Relaxed structures: In0.125Al0.125Ga0.75As/In0.4375Al0.5625P on GaAs(001)

Each layer is strained to the substrate's lattice, and an alloy is one quasirandom cell.

A superlattice of the two layers (Al17As24Ga17In14P24), relaxed in r2SCAN:
96
Lattice="7.9917 0 0 0 7.9917 0 0 0 34.1687" pbc="T T T"
Al 0.009 0.004 0.673
In 0.014 4 0.682
Ga 3.992 3.994 0.743
Ga 3.993 0.003 0.752
As 6.019 0.077 2.102
As 1.982 0 2.166
As 5.92 3.921 2.189
As 2.078 3.999 2.251
Ga 2.009 1.981 3.63
Ga 5.987 1.978 3.628
Ga 2.014 6.014 3.639
In 5.993 6.02 3.663
As 0.003 1.995 5.051
As 3.997 1.983 5.065
As 0.104 5.995 5.148
As 3.905 6.003 5.161
Ga 0.021 0.02 6.515
Ga 3.983 0.02 6.516
Ga 0.019 3.974 6.513
Ga 3.982 3.973 6.514
As 2.011 0.017 7.933
As 1.999 3.983 7.949
As 5.997 3.998 7.924
As 5.988 7.989 7.908
Ga 2.007 1.99 9.343
Ga 5.984 1.988 9.335
Ga 2.011 6.006 9.346
Al 5.987 6.004 9.344
As 0.012 1.913 10.716
As 0.001 6.085 10.739
As 3.981 2.001 10.762
As 3.999 5.99 10.79
Al 0.027 0.019 12.232
Ga 3.979 0.018 12.193
Ga 3.973 3.977 12.204
In 0.026 3.984 12.259
As 5.978 0.102 13.578
As 2.028 0.005 13.681
As 5.873 3.897 13.686
As 2.123 3.999 13.783
Ga 5.924 1.969 15.15
In 5.93 6.026 15.123
Ga 2.061 1.976 15.159
Ga 2.078 6.023 15.159
As 7.984 1.989 16.46
As 0.087 6 16.522
As 3.994 1.965 16.689
As 3.928 6.024 16.754
In 7.984 0.009 18.131
Al 3.992 3.989 18.104
In 7.983 3.983 18.113
Al 3.991 0.004 18.183
P 5.876 3.987 19.548
P 2.105 4.063 19.506
P 5.901 0.006 19.603
P 2.081 7.921 19.564
Al 5.944 2.018 20.909
Al 2.04 5.97 20.897
Al 5.946 5.971 20.885
In 2.045 2.018 20.986
P 7.983 5.889 22.142
P 7.862 2.096 22.284
P 4 5.989 22.275
P 4.13 1.997 22.42
Al 4.027 4.031 23.649
Al 7.949 4.034 23.633
In 7.944 7.948 23.645
Al 4.03 7.952 23.652
P 1.999 3.998 24.886
P 2.102 -0.001 24.986
P 5.979 4.112 25.009
P 5.873 7.88 25.111
In 2.056 2.027 26.482
In 5.94 2.026 26.48
In 2.054 5.966 26.482
Al 5.946 5.968 26.481
P 7.884 5.985 27.796
P 0 2.004 27.924
P 4.117 5.961 27.994
P 4.001 2.022 28.12
Al 4.031 7.951 29.334
Al 4.032 4.031 29.407
In 7.944 4.038 29.392
In 7.942 7.947 29.372
P 2.092 4.127 30.749
P 2.112 7.855 30.691
P 5.86 7.984 30.839
P 5.887 4.002 30.896
In 2.054 1.975 32.078
Al 5.934 1.976 32.172
Al 2.053 6.016 32.163
Al 5.94 6.015 32.187
P 7.922 1.896 33.442
P 0.008 6.099 33.408
P 4.057 1.996 33.615
P 3.991 5.999 33.581
